Relaxed structures: R-3m KSmS2(10-14) on Fm-3m PbS(100)

1 cell of KSmS2(10-14) on 2 of PbS(100), with [1-210] along [011]; the film is strained by +2.2% and −3.4% in the plane and +0.6% along its normal. The learned potential PET-MAD placed the film on the substrate, for up to three pairs of terminations. DFT then relaxed up to 6 Å on each side of the interface, with the rest of the substrate held and the rest of the film rigid, and the same atoms of each slab alone.

The interface (7 K, 16 Pb, 30 S and 7 Sm atoms), relaxed in r2SCAN+rVV10:
60
Lattice="4.2033 0 0 0 8.4066 0 0 0 56" pbc="T T F"
S 0.006 0.008 7.224
Pb 2.106 2.104 7.178
S 0.006 4.211 7.224
Pb 2.106 6.307 7.178
S 2.107 2.099 9.955
Pb 0.003 4.201 9.999
S 2.107 6.302 9.955
Pb 0.003 8.404 9.999
S 0 0 13.108
Pb 2.102 2.102 13.108
S 0 4.203 13.108
Pb 2.102 6.305 13.108
Pb 0 0 16.08
S 2.102 2.102 16.08
Pb 0 4.203 16.08
S 2.102 6.305 16.08
S 0 0 19.052
Pb 2.102 2.102 19.052
S 0 4.203 19.052
Pb 2.102 6.305 19.052
Pb 0 0 22.024
S 2.102 2.102 22.024
Pb 0 4.203 22.024
S 2.102 6.305 22.024
S 4.202 0.008 24.942
Pb 2.1 2.087 24.969
S 4.202 4.187 25.038
Pb 2.099 6.319 25.002
Pb 4.202 4.24 27.941
S 2.1 6.302 27.886
Pb 4.202 8.382 27.988
S 2.1 2.117 28.088
S 4.202 0.147 30.829
Sm 2.1 1.991 30.91
K 2.1 6.226 30.975
S 4.201 3.89 31.077
S 2.1 2.021 33.733
Sm 4.201 3.887 33.91
K 4.201 8.085 33.937
S 2.1 5.751 34.089
S 4.202 3.953 36.732
K 2.099 1.53 36.892
Sm 2.099 5.733 36.892
S 4.2 7.516 37.054
S 2.1 5.834 39.734
K 4.201 3.411 39.894
Sm 4.201 7.614 39.893
S 2.099 0.991 40.056
S 4.202 7.714 42.735
Sm 2.099 1.088 42.895
K 2.099 5.292 42.895
S 4.2 2.871 43.057
S 2.1 1.079 45.651
Sm 4.202 2.872 45.83
K 4.202 7.144 45.838
S 2.098 4.743 45.92
Sm 2.099 4.856 48.548
S 4.202 2.973 48.561
K 2.102 0.559 48.923
S 4.202 6.529 48.935

The strained slab of R-3m KSmS2(10-14) alone (7 K, 14 S and 7 Sm atoms), relaxed in r2SCAN+rVV10:
28
Lattice="4.2033 0 0 0 8.4066 0 0 0 32" pbc="T T F"
S 0 0.101 6.868
K 2.102 6.128 6.872
Sm 2.101 1.837 7.229
S 0 3.757 7.21
S 2.101 1.942 9.912
Sm 0 3.862 10
K 0 7.994 10.015
S 2.101 5.693 10.169
S 0 3.876 12.84
K 2.101 1.453 13
Sm 2.101 5.657 12.999
S 4.202 7.439 13.162
S 2.102 5.757 15.841
K 4.203 3.334 16.001
Sm 4.203 7.537 16.001
S 2.101 0.914 16.163
S 0 7.638 18.843
Sm 2.101 1.012 19.003
K 2.101 5.215 19.003
S 4.202 2.794 19.165
S 2.102 1.002 21.759
Sm 0 2.795 21.938
K 0.001 7.067 21.946
S 2.099 4.666 22.028
S 0 2.896 24.669
Sm 2.101 4.779 24.655
K 2.104 0.482 25.031
S 0 6.452 25.043
